Relaxed structures: InTi on amorphous ZrO2

The learned potential PET-MAD made the oxide and the electrode by melting and quenching. DFT then relaxed the atoms toward forces of 0.1 eV/Å.

A periodic stack of oxide and electrode (In28O84Ti28Zr42), relaxed in r2SCAN:
182
Lattice="10.5 0 0 0 10.5 0 0 0 25.9658" pbc="T T T"
Zr 3.662 2.734 0.048
O 6.944 5.655 0.016
Zr 1.293 6.191 0.166
Zr 9.631 9.553 0.611
Zr 10.309 2.549 0.745
O 8.203 8.021 0.745
Zr 7.051 1.357 0.984
O 0.739 4.417 0.955
O 0.521 7.974 1.02
O 3.759 0.57 1.145
O 5.487 2.954 1.207
O 0.516 0.582 1.279
O 5.307 8.414 1.303
O 8.232 3.095 1.364
O 5.032 5.761 1.731
Zr 6.937 4.723 1.799
O 7.945 10.238 1.782
O 2.879 2.824 1.997
O 2.322 6.234 2.019
O 2.776 8.936 2.29
Zr 2.208 0.403 2.479
Zr 7.157 8.391 2.462
Zr 4.034 7.324 2.702
O 7.72 6.328 2.794
O 0.226 2.758 2.868
Zr 1.619 4.377 2.913
O 6.237 1.287 3.087
Zr 1.026 7.812 3.054
O 9.338 8.286 3.188
Zr 4.634 2.7 3.267
O 0.17 5.903 3.277
O 6.22 4.064 3.666
O 0.906 9.863 3.796
O 3.502 4.355 3.949
O 5.577 7.742 3.873
O 3.308 1.197 4.082
O 9.021 1.008 4.298
Zr 9.069 6.436 4.39
O 2.638 7.297 4.353
O 7.446 9.368 4.415
O 8.79 4.455 4.67
Zr 9.573 9.64 4.74
Zr 9.931 2.81 4.801
O 1.105 4.029 4.926
Zr 6.91 0.941 4.976
O 0.136 7.724 5.26
O 5.338 2.392 5.474
Zr 6.804 4.324 5.586
O 7.333 6.391 5.632
Zr 6.116 8.208 5.827
O 5.435 10.232 5.834
Zr 2.873 4.454 5.89
O 7.955 2.526 5.985
Zr 3.662 0.728 6.117
Zr 2.096 7.895 6.259
O 4.191 7.837 6.439
O 4.97 4.895 6.462
O 2.128 9.938 6.633
O 0.109 2.14 6.68
O 2.845 2.576 6.677
O 2.384 6.019 7.048
Ti 8.938 1.962 7.639
Ti 4.734 3.134 7.567
In 8.579 9.602 7.58
Ti 4.452 6.329 7.761
Ti 1.455 2.474 8.212
Ti 0.967 10.297 8.261
In 10.351 7.484 8.731
In 6.216 8.286 8.925
In 9.97 4.42 9.038
Ti 2.256 5.509 8.983
In 4.074 1.09 9.239
In 7.016 0.448 9.512
In 7.05 3.389 9.497
In 2.826 8.45 9.629
Ti 4.336 4.053 10.109
In 7.8 6.206 10.087
Ti 9.878 1.49 10.207
Ti 4.755 6.666 10.639
Ti 1.845 0.415 10.811
In 1.537 3.27 11.301
In 1.083 6.531 11.332
In 9.956 9.25 11.286
Ti 4.923 9.849 11.276
Ti 6.906 8.341 11.961
Ti 7.65 0.752 12.176
In 9.019 3.548 12.236
Ti 6.392 4.914 12.222
In 4.913 2.194 12.414
Ti 3.395 5.042 12.544
Ti 8.948 6.48 12.814
Ti 0.169 1.128 13.04
In 4.282 7.709 13.213
In 2.956 0.116 13.416
Ti 0.739 5.098 13.759
Ti 1.328 7.961 13.851
In 8.788 9.383 14.033
Ti 5.932 9.94 14.007
Ti 2.436 3.016 14.349
Ti 6.785 6.985 14.481
In 7.269 1.919 14.727
In 5.269 4.441 14.716
Ti 8.236 4.665 14.89
Ti 2.914 5.988 15.234
In 10.152 2.502 15.534
In 9.752 7.052 15.45
In 0.96 10.304 15.673
In 4.484 1.174 15.81
In 4.046 8.533 16.163
In 0.807 4.776 16.751
In 6.991 8.486 16.888
In 3.684 3.628 17.002
Ti 6.682 3.494 17.081
Ti 5.545 5.933 17.27
Ti 1.455 7.611 17.255
Ti 8.365 5.752 17.443
In 9.576 9.242 17.692
O 6.957 3.265 18.907
O 5.143 5.843 19.204
O 8.804 5.547 19.329
O 1.617 7.32 19.318
O 5.67 0.438 19.414
O 3.7 2.387 19.827
Zr 0.435 5.613 19.796
O 8.579 1.522 20.011
O 0.144 3.516 19.998
Zr 5.229 3.712 19.964
Zr 6.996 6.667 19.981
O 2.347 4.876 20.092
O 1.757 0.719 20.163
Zr 1.102 9.336 20.153
Zr 8.579 3.415 20.293
Zr 3.544 6.714 20.35
O 3.283 8.929 20.384
Zr 7.297 0.104 20.494
Zr 3.997 0.334 20.471
O 7.221 8.582 20.541
Zr 1.936 2.828 20.735
O 9.675 9.595 20.667
O 6.991 4.826 21.015
O 5.363 7.127 21.335
O 6.033 2.498 21.625
O 4.39 4.576 21.618
O 10.341 5.887 21.66
O 5.569 10.327 21.91
O 3.292 1.257 22.237
O 2.963 6.694 22.225
O 9.002 3.325 22.307
O 1.046 8.831 22.254
O 7.968 0.302 22.634
O 1.705 3.476 22.662
Zr 5.987 8.41 22.666
Zr 9.532 9.397 22.674
Zr 6.351 4.313 22.94
O 8.008 7.992 22.955
O 0.016 0.737 23.255
Zr 3.201 4.833 23.319
Zr 5.406 1.395 23.381
Zr 10.019 4.939 23.435
O 4.163 8.993 23.55
O 8.007 5.41 23.555
Zr 2.373 8.09 23.63
Zr 1.946 1.074 23.835
Zr 8.843 1.881 23.76
O 5.131 5.728 23.79
O 4.511 3.23 23.907
O 6.947 2.612 24.116
O 1.558 6.039 24.076
O 3.884 1.039 24.718
O 6.102 7.929 24.749
O 9.595 8.902 24.715
O 9.927 3.309 24.756
O 2.051 9.803 24.773
Zr 8.123 7.134 24.881
O 9.888 6.122 25.16
O 6.075 0.331 25.431
O 1.736 2.266 25.453
O 3.345 4.804 25.556
O 3.241 7.566 25.586
Zr 4.998 6.385 25.714
Zr 4.275 9.646 25.74
O 8.905 1.079 25.762

A periodic stack of oxide and electrode (In28O84Ti28Zr42), relaxed in r2SCAN:
182
Lattice="10.5 0 0 0 10.5 0 0 0 26.1493" pbc="T T T"
Zr 1.606 3.551 0.169
Zr 6.656 5.631 0.295
O 2.411 1.714 0.612
O 4.939 1.146 1.149
O 0.033 2.152 1.146
Zr 8.794 3.199 1.146
Zr 8.711 8.98 1.1
O 0.049 4.617 1.234
O 2.941 6.982 1.222
Zr 1.468 8.488 1.416
O 7.779 0.394 1.683
O 10.262 7.174 1.666
O 2.966 3.966 1.841
O 8.147 5.172 1.901
O 2.962 9.972 1.877
O 6.876 2.915 1.968
O 5.492 5.443 1.984
O 10.419 9.826 2.029
Zr 3.5 2.1 2.345
O 7.621 8.111 2.477
Zr 3.534 5.803 2.781
Zr 0.107 1.105 2.911
Zr 10.224 5.666 3.066
Zr 6.803 1.189 3.302
O 9.043 2.335 3.288
Zr 6.802 4.642 3.416
O 5.602 9.899 3.447
O 1.855 8.313 3.51
O 1.962 1.566 3.581
O 1.629 5.634 3.677
Zr 3.659 9.328 3.728
O 4.783 1.854 3.875
O 4.395 7.399 3.912
Zr 6.882 8.508 4.25
O 4.699 4.678 4.334
O 8.914 4.715 4.351
O 9.896 7.169 4.375
O 7.895 10.343 4.475
O 6.918 2.931 4.689
O 6.852 6.338 4.666
O 10.318 0.916 5.029
Zr 1.216 7.447 5.332
O 3.164 10.184 5.447
Zr 9.07 2.834 5.474
Zr 4.983 2.972 5.67
O 0.585 3.242 5.841
Zr 4.944 6.325 5.876
Zr 1.741 1.209 5.995
Zr 8.728 6.21 5.96
O 8.103 8.27 6.017
O 5.418 8.379 6.104
O 2.879 6.259 6.201
O 0.475 9.036 6.169
Zr 9.176 10.084 6.238
O 3.074 2.797 6.513
O 0.271 5.968 6.47
O 8.158 1.466 6.679
O 8.321 4.341 6.79
O 5.52 4.545 6.841
O 5.275 1.321 6.876
Zr 1.725 4.542 6.885
Ti 4.569 9.977 7.105
Ti 6.793 8.141 7.59
Ti 6.84 0.992 8.033
Ti 7.025 4.91 8.058
In 0.228 1.097 8.538
Ti 3.872 1.83 8.457
In 9.136 6.899 9.097
In 2.471 9.878 9.228
In 0.092 4.138 9.326
In 8.27 9.712 9.444
Ti 5.356 9.483 9.595
In 3.159 4.253 9.986
In 3.211 7.22 10.005
In 6.119 6.636 10.075
In 6.374 2.863 10.352
Ti 9.141 2.009 10.772
In 1.71 1.702 10.997
Ti 10.498 9.589 10.987
Ti 8.485 4.884 11.054
In 4.391 0.602 11.606
In 0.442 6.789 11.734
In 8.095 7.831 11.86
Ti 7.371 0.132 12.108
Ti 5.168 8.38 12.274
Ti 2.293 9.043 12.316
Ti 0.39 3.991 12.357
In 3.214 5.644 12.625
Ti 6.194 5.446 12.792
Ti 8.202 3.103 13.031
Ti 10.282 0.962 13.073
In 5.407 2.507 13.616
Ti 9.022 5.69 13.735
Ti 10.133 8.807 13.732
In 2.54 1.531 13.957
Ti 5.121 10.082 14.442
Ti 1.062 6.074 14.619
In 7.178 7.894 14.557
Ti 4.461 7.193 14.661
In 8.093 0.361 14.866
In 0.163 3.33 14.982
Ti 3.262 4.236 15.231
In 2.239 8.955 15.172
In 6.455 4.626 15.454
Ti 0.367 0.538 15.893
In 9.967 8.117 16.455
In 5.715 1.597 16.69
In 9.005 5.345 16.885
In 2.706 6.577 16.924
Ti 6.873 9.293 17.023
In 2.745 1.741 17.182
In 8.867 2.13 17.174
Ti 4.107 9.556 17.246
Ti 1.345 4.194 17.453
In 5.677 6.679 17.547
Ti 4.06 4.307 18.126
Ti 6.871 3.928 18.308
O 7.571 9.108 18.786
O 3.793 9.486 19.091
O 0.672 4.642 19.195
O 5.281 3.116 19.468
Zr 9.402 8.421 19.478
O 1.025 8.17 19.841
Zr 5.775 9.478 19.886
O 7.921 3.761 20.009
O 3.355 4.766 20.014
Zr 1.923 6.234 19.953
O 9.08 6.69 20.543
Zr 3.432 2.802 20.576
O 9.423 10.032 20.602
O 6.801 0.653 20.731
Zr 9.821 4.257 20.656
Zr 2.481 9.41 20.725
O 2.24 1.119 20.85
O 6.041 7.723 20.777
Zr 6.534 2.712 21.08
O 3.251 7.375 21.06
O 4.327 9.898 21.494
O 10.452 2.674 21.604
O 0.857 5.496 21.626
O 4.771 2.066 22.097
O 5.58 4.541 22.083
Zr 4.982 6.646 22.073
Zr 8.441 0.118 22.208
O 2.544 3.351 22.416
Zr 8.685 6.657 22.508
O 1.369 9.83 22.476
O 7.767 2.1 22.645
O 8.845 4.628 22.57
Zr 1.316 1.495 22.673
O 9.175 8.663 22.967
O 6.746 9.852 23.131
Zr 4.88 0.252 23.182
O 6.86 6.831 23.256
O 9.949 0.96 23.493
Zr 1.68 5.074 23.45
O 3.723 5.614 23.607
O 1.963 7.293 23.59
O 4.62 8.092 23.612
Zr 4.675 3.602 23.793
Zr 9.062 3.012 23.894
O 10.161 6.508 23.943
Zr 0.527 8.591 23.889
O 2.994 0.752 24.053
O 0.549 3.388 24.353
O 5.563 1.835 24.523
Zr 6.535 8.341 24.621
O 3.061 3.638 24.997
Zr 3.401 7.106 25.119
O 5.894 4.435 25.154
O 5.2 9.957 25.273
O 8.683 4.575 25.542
O 1.545 5.668 25.545
O 8.206 2.14 25.608
O 2.422 8.925 25.643
O 7.709 9.738 25.633
O 5.362 7.128 25.877
O 8.027 7.199 25.94
O 10.434 8.488 25.853
Zr 3.44 0.186 25.997
Zr 9.949 6.166 25.96
Zr 6.613 0.943 26.073

A periodic stack of oxide and electrode (In28O84Ti28Zr42), relaxed in r2SCAN:
182
Lattice="10.5 0 0 0 10.5 0 0 0 26.2324" pbc="T T T"
Zr 4.743 0.558 0.095
O 5.704 5.589 0.086
Zr 7.423 9.025 0.122
O 9.493 8.158 0.197
O 3.239 2.163 0.336
O 9.799 3.2 0.263
Zr 4.217 4.078 0.373
O 1.629 8.199 0.423
O 8.834 0.058 0.571
O 0.917 0.724 0.778
O 8.334 5.285 1.177
O 3.4 10.225 1.42
O 6.178 10.181 1.361
O 0.361 5.813 1.546
O 3.397 5.596 1.574
O 7.181 7.653 1.593
O 7.897 2.331 1.801
O 1.534 3.277 1.855
Zr 9.201 7.073 1.932
O 5.305 4.068 2.131
Zr 5.432 6.376 2.088
Zr 2.522 1.471 2.341
Zr 9.454 3.72 2.266
O 4.391 8.05 2.285
Zr 2.309 8.66 2.336
Zr 9.872 0.182 2.511
O 4.577 1.534 2.722
O 10.424 8.586 2.731
Zr 1.911 5.074 2.881
Zr 6.351 2.759 3.241
Zr 5.233 9.995 3.179
O 1.367 10.446 3.184
O 10.082 1.979 3.326
O 7.973 4.13 3.644
O 1.983 7.028 3.618
O 0.081 4.439 3.942
O 8.78 6.951 3.938
O 5.778 6.198 4.003
O 6.601 0.829 4.073
O 3.471 9.662 4.06
O 8.882 10.066 4.155
O 2.283 2.104 4.32
O 2.762 4.847 4.737
O 6.108 8.925 4.839
Zr 9.949 8.393 4.979
O 5.692 3.206 5.122
Zr 8.937 5.264 5.156
Zr 0.312 2.614 5.333
Zr 2.271 0.07 5.408
O 1.417 8.641 5.638
Zr 2.137 6.666 5.676
Zr 5.87 7.088 5.733
Zr 7.406 10.292 5.678
O 0.381 0.73 5.805
Zr 3.644 3.057 5.779
O 0.019 6.434 5.83
O 9.04 3.424 6.111
O 3.72 1.137 6.245
O 3.994 7.026 6.235
O 7.241 5.534 6.285
O 8.557 8.746 6.318
O 1.733 3.201 6.662
Zr 6.897 3.416 6.9
O 7.12 1.334 7.043
O 4.77 3.789 7.383
In 5.653 8.845 8.597
In 1.829 2.237 8.745
In 6.957 6.203 8.884
Ti 6.666 1.087 9.033
In 1.775 9.609 8.953
In 0.283 7.263 9.1
Ti 4.82 3.423 9.192
In 9.432 1.953 9.292
In 2.809 5.637 9.378
Ti 10.47 4.519 9.699
Ti 4.007 0.448 9.824
In 8.576 9.26 10.049
Ti 7.571 3.861 10.323
In 3.689 8.133 10.994
Ti 9.06 6.389 11.236
Ti 2.467 3.292 11.338
In 0.661 1.004 11.469
Ti 6.028 9.861 11.518
In 5.27 2.122 11.639
Ti 8.119 1.256 11.706
Ti 4.281 4.96 11.808
In 6.339 6.873 11.775
Ti 0.844 8.733 11.816
In 1.284 5.932 11.917
Ti 9.829 3.737 12.15
Ti 3.263 0.121 12.615
Ti 6.931 3.916 12.955
In 8.538 9.021 13.031
In 1.648 2.315 13.949
Ti 6.482 1.101 14.063
Ti 0.653 10.048 14.139
Ti 4.472 3.185 14.161
In 8.409 5.925 14.176
Ti 2.682 8.162 14.204
Ti 0.209 7.391 14.339
In 9.122 1.976 14.398
In 2.28 5.153 14.428
In 5.233 5.959 14.361
In 5.547 9.014 14.546
Ti 3.176 0.252 15.419
Ti 7.004 3.872 15.645
Ti 8.54 9.538 15.856
Ti 6.779 7.27 16.442
Ti 1.197 8.814 16.545
In 5.219 1.868 16.604
In 9.883 4.136 16.56
In 0.463 0.956 16.688
In 2.426 3.23 16.825
In 3.858 8.26 17.089
In 4.784 5.094 17.192
Ti 1.717 6.098 17.242
In 9.458 7.017 17.239
In 8.051 1.559 17.325
Ti 6.278 9.649 17.574
Ti 3.082 0.655 18.202
Ti 5.919 7.056 18.989
O 1.698 5.841 19.176
O 0.264 2.357 19.541
O 6.285 9.113 19.528
O 10.053 8.853 19.594
O 4.46 0.902 19.658
O 2.114 10.261 19.695
Zr 0.209 0.338 19.82
O 7.098 3.247 19.932
O 4.194 3.952 19.899
Zr 4.049 9.36 19.964
Zr 0.23 6.926 20.137
Zr 3.326 5.598 20.404
O 6.928 6.289 20.513
O 4.585 7.332 20.536
Zr 8.126 8.857 20.504
Zr 5.352 2.494 20.636
O 9.801 5.051 20.628
O 8.887 0.111 21.128
Zr 0.337 3.339 21.175
Zr 7.844 4.495 21.232
O 1.831 7.519 21.373
O 9.314 7.543 21.637
O 1.88 4.54 21.689
O 0.745 1.192 21.868
O 5.952 1.029 22.113
O 3.572 9.885 22.075
O 9.121 2.951 22.219
O 3.836 2.592 22.318
O 6.248 3.701 22.258
O 4.212 5.516 22.314
Zr 5.809 6.752 22.331
O 6.91 8.635 22.261
Zr 2.623 1.097 22.895
Zr 9.172 0.99 22.989
O 7.532 5.873 23.072
Zr 2.443 8.187 23.166
Zr 5.491 9.868 23.191
O 4.537 7.993 23.407
Zr 2.887 4.442 23.534
Zr 9.02 7.501 23.639
Zr 5.832 2.507 23.789
O 1.776 2.668 23.949
O 9.172 9.566 24.008
O 7.502 1.176 24.147
O 2.442 6.386 24.159
O 0.544 7.925 24.216
O 1.875 10.041 24.168
O 4.334 0.903 24.262
O 4.528 3.916 24.593
O 10.163 1.31 24.784
O 7.493 3.624 24.836
O 9.677 5.884 24.863
O 7.399 7.491 24.948
O 5.875 9.672 25.185
Zr 7.592 5.467 25.512
Zr 0.225 9.732 25.477
O 2.053 4.504 25.676
Zr 0.989 6.419 25.712
Zr 1.136 2.549 25.912
Zr 8.154 2.023 26.016
O 5.929 2.156 26.112

A periodic stack of oxide and electrode (In28O84Ti28Zr42), relaxed in r2SCAN:
182
Lattice="10.5 0 0 0 10.5 0 0 0 26.3765" pbc="T T T"
O 6.115 3.968 0.024
O 8.616 3.288 0.148
Zr 7.752 5.431 0.107
Zr 7.304 8.873 0.114
O 8.125 0.217 0.156
Zr 6.701 1.932 0.274
Zr 4.242 6.021 0.394
O 2.244 6.261 0.552
O 10.409 1.533 0.986
O 0.543 4.023 1.148
O 8.441 7.451 1.108
O 4.028 8.058 1.168
O 0.01 9.317 1.326
O 2.639 0.129 1.365
O 3.537 4.37 1.672
O 5.247 1.591 1.803
O 0.327 6.791 1.954
O 6.276 9.269 1.952
O 8.078 4.827 2.079
O 5.576 6.248 2.112
O 7.652 1.966 2.202
Zr 9.341 3.119 2.179
Zr 1.609 5.239 2.296
Zr 0.996 0.445 2.424
Zr 4.035 2.756 2.879
Zr 9.595 8.126 2.947
Zr 4.974 7.997 2.982
Zr 6.682 0.422 3.206
O 2.266 1.914 3.39
O 8.498 9.904 3.357
Zr 6.832 5.408 3.522
O 10.158 1.771 3.57
O 10.415 4.374 3.608
O 3.085 7.268 3.681
O 5.346 3.997 3.955
O 8.072 7.024 3.988
O 0.567 9.57 3.954
O 2.57 4.416 4.18
O 5.727 9.395 4.443
O 5.074 1.475 4.492
O 0.136 7.091 4.654
Zr 0.961 2.96 4.845
O 5.557 6.687 4.755
O 7.801 4.25 4.944
O 7.59 1.318 4.98
Zr 9.403 0.341 5.116
Zr 1.92 8.115 5.073
Zr 3.872 5.525 5.301
Zr 9.506 5.523 5.417
Zr 6.297 2.867 5.572
O 3.046 9.679 5.647
O 0.423 1.374 5.938
Zr 7.244 7.962 5.856
O 8.746 9.209 6.008
Zr 4.796 10.411 6.084
O 0.214 4.251 6.22
O 2.674 6.706 6.262
O 4.816 4.201 6.53
O 8.228 6.472 6.644
O 5.845 8.931 6.975
O 5.56 1.695 7.129
Ti 4.322 3.191 8.138
In 1.442 2.364 8.21
In 9.228 1.352 8.761
Ti 6.366 1.51 9.016
In 9.539 8.012 9.262
In 5.768 8.982 9.294
In 3.467 0.699 9.434
In 6.394 4.26 9.936
In 2.379 4.328 10.379
In 1.712 7.204 10.413
Ti 0.807 10.081 10.5
In 9.428 5.166 10.702
Ti 8.136 10.17 10.745
Ti 4.45 6.115 10.965
In 7.118 7.176 11.139
In 0.279 2.57 11.2
Ti 3.639 9.084 11.195
Ti 7.921 2.365 11.389
In 5.646 0.575 11.702
Ti 4.539 3.192 11.864
Ti 2.5 0.989 12.221
In 9.588 8.231 12.272
Ti 9.899 0.495 12.923
Ti 1.79 9.007 13.001
Ti 6.218 4.839 13.149
Ti 3.283 5.294 13.195
In 4.931 7.849 13.348
Ti 7.348 9.668 13.728
Ti 6.703 2.03 13.877
In 9.11 3.619 13.852
In 0.518 6.093 13.89
Ti 1.633 3.169 14.029
Ti 4.182 0.122 14.105
Ti 4.409 3.207 14.631
Ti 10.08 8.896 14.986
Ti 1.391 0.411 15.053
In 8.211 6.478 15.157
Ti 8.915 0.854 15.384
In 2.635 8.134 15.513
In 5.13 6.122 15.611
Ti 6.987 3.838 16.035
In 5.972 0.812 16.311
In 2.221 5.068 16.253
In 0.032 2.76 16.552
In 2.881 2.156 16.773
In 7.937 9.036 16.829
In 0.311 7.158 17.174
In 3.322 10.023 17.478
Ti 10.397 10.075 17.738
In 4.675 4.222 17.807
In 9.003 4.862 17.829
Ti 8.017 2.1 17.888
Ti 3.551 7.042 18.074
Ti 6.514 6.501 18.211
Ti 5.675 8.984 18.337
Ti 8.858 7.449 19.182
O 0.799 10.142 19.474
O 5.051 7.448 19.588
O 7.418 2.155 19.766
O 2.421 7.132 19.75
O 0.759 2.978 19.874
Zr 8.053 0.126 20.025
O 3.111 1.274 20.115
O 7.356 6.128 20.07
O 6.106 9.792 20.13
Zr 7.118 4.059 20.441
O 10.207 6.707 20.522
Zr 0.956 8.306 20.481
O 5.015 4.147 20.599
Zr 0.949 1.256 20.689
Zr 0.252 4.766 20.671
Zr 3.973 6.038 20.738
O 8.547 8.806 20.934
Zr 4.206 10.2 20.904
Zr 6.688 7.804 21.058
Zr 3.608 2.859 21.234
O 2.433 4.659 21.238
O 9.521 1.083 21.351
O 8.925 4.244 21.531
O 2.456 9.483 21.587
O 5.542 6.319 22.135
O 4.689 1.228 22.201
O 1.899 2.009 22.359
O 6.769 3.277 22.439
O 7.355 0.176 22.466
O 3.012 6.953 22.474
O 5.181 8.96 22.5
O 0.306 8.68 22.609
O 0.436 5.223 22.714
Zr 8.388 1.981 22.906
O 8.02 7.165 22.857
Zr 8.849 9.153 23.141
O 3.817 3.639 23.162
Zr 8.99 5.403 23.378
Zr 2.314 5.279 23.486
Zr 2.259 8.569 23.561
Zr 5.661 0.155 23.853
O 9.463 3.334 23.99
Zr 5.601 7.24 23.976
O 9.385 0.441 24.057
Zr 2.756 1.987 24.208
Zr 5.655 3.712 24.209
O 3.362 10.426 24.255
O 7.21 5.139 24.399
O 6.895 8.961 24.402
O 6.943 1.843 24.528
O 1.448 6.837 24.521
O 4.417 5.475 24.758
O 1.835 3.829 24.89
O 3.973 8.028 24.889
O 4.58 2.154 25.108
O 1.057 1.408 25.164
O 9.377 8.588 25.238
O 9.594 5.733 25.468
O 1.479 9.127 25.556
Zr 0.087 3.151 25.694
Zr 10.184 10.454 25.888
O 6.267 6.944 26.018
O 5.498 10.344 25.976
Zr 0.394 7.347 26.257
Zr 3.579 9.626 26.307

A periodic stack of oxide and electrode (In28O84Ti28Zr42), relaxed in r2SCAN:
182
Lattice="10.5 0 0 0 10.5 0 0 0 25.856" pbc="T T T"
Zr 2.075 8.131 0.032
O 0.143 8.761 0.249
Zr 9.834 0.267 0.326
Zr 2.164 2.748 0.305
Zr 9.722 6.668 0.342
Zr 7.82 3.265 0.479
O 3.385 4.378 0.488
O 1.157 6.447 0.915
O 3.78 6.845 0.927
O 1.047 1.102 1.179
O 8.746 5.042 1.19
O 6.293 7.322 1.174
O 5.842 9.89 1.162
O 6.134 4.529 1.301
O 3.016 9.375 1.259
O 3.66 1.681 1.389
O 6.332 1.894 1.668
O 8.87 2.279 2.015
O 1.254 3.815 1.964
Zr 2.587 5.415 2.063
O 8.933 7.389 2.107
O 8.906 10.011 2.072
Zr 4.599 8.21 2.357
Zr 7.335 6.071 2.479
Zr 2.519 0.55 2.605
Zr 7.129 0.229 2.701
Zr 5.574 3.152 3.183
O 4.05 4.483 3.153
Zr 10.241 3.002 3.268
O 3.026 6.997 3.455
O 5.605 6.771 3.565
O 3.487 9.564 3.617
O 7.157 4.356 3.677
Zr 9.538 8.516 3.673
O 5.934 9.335 3.669
O 3.992 1.595 3.892
O 1.487 1.904 3.925
O 0.771 9.711 3.947
O 6.519 1.379 4.274
O 9.867 4.569 4.448
O 8.123 6.933 4.435
O 8.214 9.632 4.635
O 9.534 1.694 4.715
O 0.439 7.29 4.734
O 2.26 4.692 5.004
Zr 4.258 5.854 5.003
Zr 2.279 8.353 4.951
Zr 4.585 0.017 5.214
Zr 3.021 2.826 5.311
O 4.924 3.791 5.303
Zr 6.554 8.056 5.334
O 4.442 8.134 5.549
Zr 0.662 0.7 5.595
Zr 7.903 4.949 5.582
O 2.559 10.243 5.845
Zr 7.905 1.003 5.911
Zr 0.706 5.657 5.872
O 6.197 6.068 5.965
O 7.411 3.072 6.107
O 6.247 10 6.369
O 4.388 1.628 6.494
O 1.456 2.304 6.52
O 9.649 0.141 6.769
O 9.458 5.227 6.898
Ti 5.629 2.988 7.036
In 2.352 7.222 7.905
Ti 6.463 10.294 8.303
In 3.548 4.582 8.438
In 8.027 7.786 8.573
Ti 9.25 10.425 8.632
In 0.998 2.681 8.678
Ti 9.269 4.904 8.776
In 7.839 2.369 8.861
In 1.448 10.195 9.518
Ti 6.394 5.057 9.625
In 5.062 2.162 9.709
Ti 0.201 7.54 9.663
Ti 1.203 5.069 10.175
In 5.851 7.844 10.409
Ti 4.23 10.126 10.517
Ti 2.983 7.325 10.713
Ti 9.855 1.738 10.82
Ti 6.944 0.185 10.984
Ti 8.488 6.218 10.982
In 2.414 1.957 11.377
Ti 9.773 9.559 11.425
In 3.914 4.562 11.482
In 7.305 3.277 11.654
Ti 2.067 9.491 12.225
Ti 0.48 7.109 12.254
In 9.982 4.261 12.428
Ti 4.996 1.457 12.705
Ti 6.079 5.92 12.652
Ti 5.077 9.224 12.868
In 7.805 8.294 12.964
Ti 8.042 0.744 13.236
In 3.343 7.053 13.543
In 0.435 1.324 13.557
Ti 1.992 3.947 13.602
Ti 8.671 5.991 14.344
Ti 10.26 9.025 14.353
In 7.049 3.476 14.526
In 0.938 6.406 14.904
In 3.002 10.101 14.863
In 4.133 2.774 15.182
In 6.015 0.265 15.267
Ti 10.077 3.736 15.33
In 5.041 5.819 15.567
In 9.158 0.957 16.025
In 7.857 8.354 16.01
Ti 1.581 1.861 16.233
In 1.909 4.556 16.854
In 5.055 8.599 16.905
In 7.634 5.06 16.983
In 0.874 9.679 17.153
Ti 10.214 6.782 17.305
Ti 2.516 7.362 17.317
Ti 3.707 0.709 17.506
In 6.583 1.997 17.533
Ti 4.604 3.986 17.782
O 10.271 6.398 19.121
O 2.761 7.219 19.171
O 3.382 0.552 19.394
O 7.197 1.079 19.433
O 4.777 4.798 19.521
Zr 1.993 2.243 19.604
O 1.868 4.295 19.748
O 8.539 3.952 19.946
O 6.702 6.932 19.936
O 0.028 2.429 19.975
Zr 3.368 9.034 20.063
O 8.907 9.004 20.059
Zr 6.772 4.965 20.153
O 5.349 9.675 20.283
Zr 10.388 4.659 20.37
Zr 3.204 5.701 20.557
Zr 7.059 8.715 20.642
Zr 5.312 1.24 20.745
Zr 8.499 1.885 20.698
Zr 10.389 7.857 20.662
O 1.383 9.29 20.663
O 3.595 2.479 20.909
O 6.484 2.949 21.039
O 1.297 6.345 21.435
O 9.203 6.258 21.528
O 4.007 7.423 21.497
O 7.319 0.266 21.822
O 9.869 0.777 21.944
O 3.416 9.906 22.048
O 6.746 5.224 22.206
O 0.203 4.06 22.264
O 3.031 4.704 22.324
O 1.667 1.649 22.527
O 7.455 8.24 22.641
O 10.251 8.682 22.626
Zr 1.357 10.149 22.598
O 8.451 2.715 22.734
O 5.131 1.778 22.779
Zr 3.349 2.771 22.964
Zr 8.701 9.968 23.084
Zr 6.531 3.332 23.176
Zr 1.366 5.49 23.318
Zr 8.163 6.287 23.266
Zr 3.999 8.347 23.333
Zr 10.33 2.379 23.436
O 4.771 4.113 24.093
O 0.024 0.327 24.239
O 2.69 6.831 24.224
O 2.326 9.263 24.206
O 10.085 5.897 24.282
O 1.518 3.567 24.387
O 5.464 7.156 24.415
O 5.143 9.767 24.513
O 7.345 4.714 24.668
O 3.383 1.715 24.811
O 6.552 2.188 25.03
O 8.222 7.434 25.038
O 8.067 10.123 25.074
O 9.462 2.358 25.348
Zr 6.608 8.608 25.444
Zr 5.087 5.42 25.55
Zr 5.076 1.013 25.712
